Relaxed structures from a DFT study of HF adsorbed on a free monolayer of WS2

They can include metastable forms and reference structures, such as a clean host or a free molecule. Learned potentials proposed many of the starting structures, and made any amorphous part.

A slab (FHS32W16), relaxed in r2SCAN+rVV10 with the first atom held:
50
Lattice="12.6823 0 0 -6.3411 10.9832 0 0 0 20" pbc="T T F"
S 1.585 0.915 5
S 4.757 0.915 4.996
S 7.926 0.915 4.997
S 11.095 0.915 4.996
S -0.001 3.661 4.997
S 3.171 3.661 4.997
S 6.341 3.66 4.997
S 9.511 3.66 4.997
S -1.586 6.406 4.997
S 1.585 6.406 4.997
S 4.755 6.406 4.997
S 7.926 6.406 4.997
S -3.171 9.151 4.995
S 0 9.152 4.997
S 3.17 9.152 4.997
S 6.34 9.151 4.995
W -0.006 1.832 6.559
W 3.175 1.832 6.559
W 6.341 1.83 6.56
W 9.511 1.83 6.56
W -1.586 4.576 6.559
W 1.585 4.575 6.559
W 4.756 4.576 6.559
W 7.926 4.576 6.56
W -3.171 7.322 6.559
W -0.001 7.321 6.559
W 3.17 7.321 6.559
W 6.34 7.322 6.559
W -4.756 10.062 6.558
W -1.587 10.067 6.558
W 1.585 10.067 6.559
W 4.756 10.067 6.558
S 1.585 0.916 8.112
S 4.757 0.913 8.122
S 7.926 0.914 8.122
S 11.095 0.913 8.122
S -0.002 3.662 8.122
S 3.171 3.662 8.122
S 6.341 3.661 8.122
S 9.511 3.661 8.122
S -1.586 6.407 8.122
S 1.585 6.407 8.121
S 4.756 6.407 8.122
S 7.926 6.407 8.122
S -3.17 9.15 8.122
S -0.001 9.152 8.121
S 3.17 9.152 8.121
S 6.34 9.15 8.122
H 1.579 0.085 10.286
F -4.766 10.465 10.993

A slab (FHS32W16), relaxed in r2SCAN+rVV10 with the first atom held:
50
Lattice="12.6823 0 0 -6.3411 10.9832 0 0 0 20" pbc="T T F"
S 1.585 0.915 5
S 4.757 0.915 5.002
S 7.927 0.916 5.003
S 11.098 0.916 5.003
S 0 3.662 5.001
S 3.172 3.662 5.007
S 6.343 3.662 5.003
S 9.512 3.662 5.002
S -1.584 6.408 5.002
S 1.585 6.408 5.002
S 4.757 6.408 5.003
S 7.927 6.408 5.003
S -3.169 9.153 5.002
S 0.001 9.153 5.003
S 3.171 9.153 5.003
S 6.342 9.153 5.002
W 0.001 1.831 6.564
W 3.17 1.825 6.564
W 6.342 1.831 6.565
W 9.513 1.831 6.565
W -1.584 4.577 6.564
W 1.58 4.579 6.564
W 4.762 4.58 6.566
W 7.928 4.577 6.565
W -3.17 7.323 6.565
W 0.001 7.323 6.565
W 3.171 7.322 6.565
W 6.342 7.323 6.565
W -4.755 10.069 6.564
W -1.585 10.068 6.565
W 1.586 10.068 6.565
W 4.757 10.069 6.565
S 1.584 0.913 8.128
S 4.756 0.915 8.128
S 7.927 0.916 8.127
S 11.098 0.916 8.127
S -0.002 3.661 8.128
S 3.172 3.662 8.117
S 6.345 3.661 8.128
S 9.513 3.662 8.127
S -1.585 6.407 8.127
S 1.585 6.408 8.128
S 4.758 6.41 8.128
S 7.928 6.408 8.127
S -3.17 9.153 8.127
S 0.001 9.153 8.128
S 3.171 9.153 8.127
S 6.342 9.154 8.127
H 2.476 3.256 10.295
F 1.95 2.95 10.997

A slab (FHS32W16), relaxed in r2SCAN+rVV10 with the first atom held:
50
Lattice="12.6823 0 0 -6.3411 10.9832 0 0 0 20" pbc="T T F"
S 1.585 0.915 5
S 4.755 0.915 5.001
S 7.925 0.916 5.001
S 11.096 0.915 5.006
S -0.001 3.662 4.999
S 3.17 3.661 5
S 6.34 3.661 5.001
S 9.511 3.662 5
S -1.586 6.407 5.001
S 1.585 6.407 5
S 4.755 6.407 5.001
S 7.926 6.407 5.001
S -3.171 9.153 5.002
S -0.001 9.153 5.002
S 3.17 9.152 5.001
S 6.341 9.152 5.001
W 0.004 1.835 6.562
W 3.17 1.83 6.563
W 6.34 1.831 6.564
W 9.506 1.835 6.563
W -1.586 4.576 6.564
W 1.585 4.576 6.562
W 4.755 4.576 6.563
W 7.926 4.576 6.563
W -3.171 7.322 6.564
W -0.001 7.322 6.563
W 3.17 7.321 6.564
W 6.341 7.321 6.564
W -4.757 10.068 6.564
W -1.586 10.068 6.564
W 1.585 10.068 6.564
W 4.755 10.062 6.564
S 1.585 0.916 8.126
S 4.755 0.915 8.126
S 7.924 0.916 8.127
S 11.096 0.915 8.116
S 0.001 3.664 8.126
S 3.17 3.661 8.125
S 6.34 3.662 8.126
S 9.51 3.664 8.127
S -1.586 6.406 8.126
S 1.584 6.406 8.125
S 4.755 6.406 8.126
S 7.926 6.406 8.126
S -3.171 9.153 8.126
S -0.001 9.152 8.126
S 3.168 9.15 8.127
S 6.342 9.15 8.127
H 11.173 1.732 10.288
F 11.227 2.349 10.98

A slab (FHS32W16), relaxed in r2SCAN+rVV10 with the first atom held:
50
Lattice="12.6823 0 0 -6.3411 10.9832 0 0 0 20" pbc="T T F"
S 1.585 0.915 5
S 4.755 0.915 5
S 7.924 0.915 5
S 11.096 0.914 5.005
S -0.001 3.662 4.998
S 3.17 3.66 5
S 6.34 3.66 5
S 9.51 3.662 4.998
S -1.586 6.406 5
S 1.584 6.406 5
S 4.755 6.406 5
S 7.925 6.406 5
S -3.172 9.152 5.001
S -0.001 9.152 5
S 3.169 9.151 5
S 6.34 9.151 5
W 0.003 1.834 6.562
W 3.17 1.83 6.563
W 6.34 1.83 6.563
W 9.506 1.834 6.562
W -1.586 4.575 6.563
W 1.584 4.576 6.562
W 4.755 4.575 6.562
W 7.926 4.576 6.562
W -3.172 7.321 6.562
W -0.001 7.321 6.562
W 3.169 7.321 6.562
W 6.34 7.321 6.562
W -4.757 10.068 6.563
W -1.587 10.068 6.563
W 1.584 10.068 6.563
W 4.755 10.061 6.563
S 1.585 0.915 8.126
S 4.755 0.915 8.125
S 7.924 0.915 8.126
S 11.096 0.914 8.114
S 0 3.663 8.126
S 3.169 3.661 8.125
S 6.34 3.661 8.125
S 9.51 3.663 8.126
S -1.586 6.406 8.125
S 1.584 6.405 8.125
S 4.755 6.405 8.125
S 7.926 6.405 8.125
S 3.168 9.15 8.126
S 6.342 9.15 8.126
S -3.172 9.152 8.125
S -0.001 9.152 8.125
H 11.099 1.709 10.286
F 11.103 2.316 10.989
